Relaxed crystal structures

Ba2SmNbO6 (Fm-3m), relaxed in r2SCAN:
{"group": "Fm-3m", "cell": {"a": 8.566}, "sites": [["Ba", "8c", 0.25, 0.25, 0.25], ["Sm", "4a", 0, 0, 0], ["Nb", "4b", 0.5, 0.5, 0.5], ["O", "24e", 0.2673, 0, 0]]}

Sr2LuNbO6 (P21/c), relaxed in r2SCAN:
{"group": "P2_1/n", "cell": {"a": 5.773, "b": 5.826, "c": 8.186, "beta": 90.14}, "sites": [["Sr", "4e", 0.9931, 0.5329, 0.2498], ["Lu", "2a", 0, 0, 0], ["Nb", "2d", 0, 0, 0.5], ["O", "4e", 0.0744, 0.9806, 0.2625], ["O", "4e", 0.7001, 0.7749, 0.0405], ["O", "4e", 0.2261, 0.7019, 0.9619]]}

Lu2GaNbO6 (P21/c), relaxed in r2SCAN:
{"group": "P2_1/n", "cell": {"a": 5.336, "b": 5.455, "c": 9.264, "beta": 93.09}, "sites": [["Lu", "4e", 0.9635, 0.564, 0.2474], ["Ga", "2a", 0, 0, 0], ["Nb", "2d", 0, 0, 0.5], ["O", "4e", 0.1961, 0.893, 0.3291], ["O", "4e", 0.6628, 0.774, 0.1162], ["O", "4e", 0.2349, 0.7034, 0.9092]]}

NaLu2NbO6 (Pnnm), relaxed in r2SCAN:
{"group": "Pnnm", "cell": {"a": 5.428, "b": 5.592, "c": 8.8}, "sites": [["Na", "2a", 0, 0, 0], ["Lu", "4f", 0, 0.5, 0.2058], ["Nb", "2b", 0, 0, 0.5], ["O", "4g", 0.1861, 0.3311, 0], ["O", "8h", 0.1557, 0.2097, 0.3393]]}

Ba2GaNbO6 (Fm-3m), relaxed in r2SCAN:
{"group": "Fm-3m", "cell": {"a": 8.064}, "sites": [["Ba", "8c", 0.25, 0.25, 0.25], ["Ga", "4a", 0, 0, 0], ["Nb", "4b", 0.5, 0.5, 0.5], ["O", "24e", 0.2516, 0, 0]]}

Ba2LuNbO6 (P21/c), relaxed in r2SCAN:
{"group": "P2_1/c", "cell": {"a": 5.861, "b": 8.031, "c": 6.592, "beta": 106.47}, "sites": [["Ba", "4e", 0.5202, 0.2519, 0.1285], ["Lu", "2a", 0, 0, 0], ["Nb", "2c", 0, 0, 0.5], ["O", "4e", 0.8944, 0.2637, 0.9732], ["O", "4e", 0.2357, 0.0426, 0.3309], ["O", "4e", 0.2396, 0.0434, 0.7882]]}

LuSn2NbO6 (R3m), relaxed in r2SCAN:
{"group": "R3m", "cell": {"a": 5.891, "c": 14.691}, "sites": [["Lu", "3a", 0, 0, 0], ["Sn", "3a", 0, 0, 0.2175], ["Sn", "3a", 0, 0, 0.7106], ["Nb", "3a", 0, 0, 0.5041], ["O", "9b", 0.1474, 0.8526, 0.604], ["O", "9b", 0.1622, 0.8378, 0.1149]]}

LuSn2NbO6 (R-3), relaxed in r2SCAN:
{"group": "R-3", "cell": {"a": 5.987, "c": 13.626}, "sites": [["Sn", "6c", 0, 0, 0.2787], ["Lu", "3a", 0, 0, 0], ["Nb", "3b", 0, 0, 0.5], ["O", "18f", 0.4106, 0.9563, 0.259]]}
